Relaxed surfaces of W2Si (I4/mcm)

Miller indices refer to the conventional cell with roughly a = 6.0 Å, c = 4.9 Å. A slab's termination, or an adsorbate's site, needn't be the most stable one. Unless it was free, the lattice is the bulk crystal's, which may come from another functional.

A (211) slab (10 Si and 20 W atoms), relaxed in r2SCAN:
30
Lattice="4.8636 0 0 -1.1678 7.6111 0 0 0 25.2517" pbc="T T F"
Si 1.917 5.059 7.273
W 0.688 0.814 7.822
W -0.565 5.655 7.975
W 2.939 2.776 8.1
Si 0.505 3.329 8.165
W 1.804 7.344 8.382
Si 4.253 1.483 9.749
W 1.859 4.859 9.907
W -0.582 6.84 10.224
W 1.795 1.887 10.337
W 4.245 3.833 10.631
Si 1.851 7.28 10.874
Si 0.617 5.531 12.059
W 4.283 1.405 12.252
W 1.825 3.359 12.595
W 3.039 5.924 12.657
W 1.749 0.267 13
Si 4.247 3.751 13.193
Si 3.013 2.003 14.377
W 0.619 5.45 14.62
W 3.069 7.396 14.915
W 0.582 2.443 15.027
W 3.004 4.424 15.345
Si 1.778 0.188 15.502
W 3.06 1.939 16.869
Si -0.505 5.953 17.087
W 1.925 6.507 17.152
W 0.565 3.628 17.277
W 0.48 0.857 17.429
Si 2.947 4.224 17.979

A (101) slab (8 Si and 16 W atoms), relaxed in r2SCAN:
24
Lattice="4.8636 0 0 -1.2319 4.705 0 0 0 28.6504" pbc="T T F"
Si 0.738 3.281 7.418
W 3.198 2.862 7.638
W 0.553 0.673 8.158
W 3.099 0.158 9.246
Si 1.786 2.326 9.592
W -0.597 2.999 9.928
W 0.64 0.697 11.154
Si 3.076 1.391 11.494
W 1.822 3.572 11.815
W -0.491 2.949 13.044
Si 4.311 0.422 13.379
W 1.882 1.105 13.721
W 1.878 3.501 14.929
Si -0.55 4.184 15.271
W 4.251 1.657 15.606
W 1.938 1.034 16.835
Si 0.684 3.215 17.157
W 3.12 3.908 17.496
W 4.357 1.607 18.722
Si 1.974 2.28 19.059
W 0.661 4.448 19.405
W 3.207 3.933 20.492
W 0.562 1.744 21.012
Si 3.022 1.325 21.232

A (112) slab (10 Si and 20 W atoms), relaxed in r2SCAN:
30
Lattice="4.8636 0 0 0 8.4054 0 0 0 24.5494" pbc="T T F"
W 0.549 2.101 7.725
Si 1.935 4.236 7.745
Si 1.935 8.373 7.745
W 4.383 4.842 8.222
W 4.383 7.766 8.222
W 3.064 2.101 8.799
W 1.7 6.304 9.281
W 0.626 0.75 10.137
W 0.626 3.452 10.137
Si 2.994 4.259 10.148
Si 2.994 8.349 10.148
W 4.34 6.304 10.811
W 3.072 2.101 11.547
Si 4.312 4.21 12.275
W 1.88 4.975 12.275
W 1.88 7.633 12.275
Si 4.312 8.398 12.275
W 0.688 2.101 13.003
W 4.284 6.304 13.738
W 3.134 0.75 14.412
W 3.134 3.452 14.412
Si 0.766 4.259 14.401
Si 0.766 8.349 14.401
W 2.06 6.304 15.269
W 0.696 2.101 15.751
W 4.241 4.842 16.328
W 4.241 7.766 16.328
W 3.211 2.101 16.824
Si 1.825 4.236 16.804
Si 1.825 8.373 16.804

A (332) slab (18 Si and 36 W atoms), relaxed in r2SCAN:
54
Lattice="8.4054 0 0 0 8.461 0 0 0 24.5729" pbc="T T F"
Si 4.276 3.294 7.3
Si 8.333 3.294 7.3
W 6.304 1.706 7.647
W 6.304 4.817 7.566
W 5.083 7.365 7.626
W 7.525 7.365 7.626
Si 0.223 1.097 8.284
Si 3.98 1.097 8.284
W 2.101 2.733 8.646
W 0.739 5.258 8.705
W 3.464 5.258 8.705
W 2.101 7.924 8.71
W 4.96 3.07 9.849
W 7.649 3.07 9.849
W 6.304 5.874 9.835
W 6.304 0.385 9.888
Si 4.228 7.398 9.897
Si 8.38 7.398 9.897
W 0.75 1.051 11.014
W 3.453 1.051 11.014
W 2.101 3.8 11.025
Si 4.205 5.231 11.098
Si 8.403 5.231 11.098
W 2.101 6.662 11.122
W 6.304 1.712 12.234
Si 0.006 3.113 12.286
Si 4.197 3.113 12.286
W 6.304 4.513 12.339
W 4.948 7.343 12.286
W 7.66 7.343 12.286
Si 4.205 0.995 13.475
Si 8.403 0.995 13.475
W 2.101 2.426 13.548
W 2.101 8.025 13.451
W 0.75 5.175 13.559
W 3.453 5.175 13.559
W 6.304 0.352 14.738
W 4.96 3.156 14.724
W 7.649 3.156 14.724
W 6.304 5.841 14.685
Si 4.228 7.288 14.676
Si 8.38 7.288 14.676
W 0.739 0.968 15.868
W 3.464 0.968 15.868
W 2.101 3.493 15.927
W 2.101 6.763 15.863
Si 0.223 5.129 16.289
Si 3.98 5.129 16.289
W 6.304 4.52 16.926
W 5.083 7.322 16.947
W 7.525 7.322 16.947
W 6.304 1.409 17.007
Si 4.276 2.932 17.273
Si 8.333 2.932 17.273

A (111) slab (14 Si and 28 W atoms), relaxed in r2SCAN with the first 15 atoms held:
42
Lattice="7.7002 0 0 3.1125 7.0431 0 0 0 25.3232" pbc="T T F"
Si 3.81 2.481 10.778
Si 9.216 6.003 10.778
W 9.169 3.465 10.998
W 7.613 0.852 11.575
W 6.15 3.097 11.575
W 4.594 0.485 12.153
Si 2.253 1.468 12.373
Si 7.66 4.989 12.373
W 5.319 5.972 12.592
W 3.763 3.36 13.17
W 10 5.605 13.17
W 8.444 2.992 13.748
Si 0.697 0.454 13.967
Si 6.103 3.976 13.967
W 6.057 1.437 14.187
Si 1.516 1.039 7.398
Si 6.97 4.488 7.398
W 6.812 6.945 7.799
W 4.529 5.458 8.044
W 2.992 2.834 8.505
W 9.208 5.113 8.505
Si 7.538 0.119 8.901
W 7.886 2.629 8.895
Si 5.45 3.325 8.901
W 5.305 0.948 9.495
W 2.204 0.548 9.984
W 6.799 5.315 9.984
W 3.887 5.04 10.53
W 3.019 1.045 14.781
W 7.583 5.86 14.781
W 4.568 5.483 15.278
Si 4.465 2.933 15.522
Si 9.894 6.42 15.522
W 2.145 3.905 15.983
W 0.618 1.319 16.318
W 6.863 3.554 16.318
W 5.421 1.023 16.796
W 5.914 6.36 17.208
Si 2.999 1.838 17.362
Si 8.3 5.522 17.362
W 4.499 3.961 17.708
W 3.148 6.036 17.708

A (312) slab (14 Si and 28 W atoms), relaxed in r2SCAN:
42
Lattice="4.8636 0 0 0.0642 11.9263 0 0 0 25.1752" pbc="T T F"
Si 3.054 9.564 7.16
W 0.562 10.192 8.103
W 3.171 11.876 8.067
W 4.207 7.572 8.507
Si 1.784 8.05 8.512
Si 4.271 2.259 8.651
W 1.852 5.55 8.651
W 1.794 2.931 9.314
W 4.224 4.735 9.396
W 0.586 0.207 9.774
W 3.083 10.077 9.858
Si 3.009 0.815 10.321
Si 0.643 6.709 10.416
W 0.619 9.193 10.782
W 3.044 7.247 10.889
W 4.303 2.685 11.326
W 1.834 4.591 11.281
Si 1.879 11.149 11.846
Si 4.242 5.193 11.864
W 1.737 1.72 12.308
W 4.313 11.657 12.306
W 0.662 7.127 12.867
W 3.014 9.116 12.87
Si 3.021 3.654 13.311
Si 0.585 9.624 13.329
W 2.961 6.162 13.85
W 0.565 4.256 13.895
W 4.219 1.6 14.286
W 1.845 11.581 14.394
Si 1.757 2.138 14.759
Si 4.254 8.032 14.854
W 4.245 10.696 15.318
W 1.814 8.639 15.402
W 3.039 4.112 15.779
W 0.606 5.916 15.861
W 0.548 3.297 16.524
Si 2.992 6.588 16.524
Si 0.616 0.796 16.664
W 3.056 1.275 16.668
W 4.156 8.897 17.109
W 1.902 10.581 17.073
Si 4.274 11.209 18.015
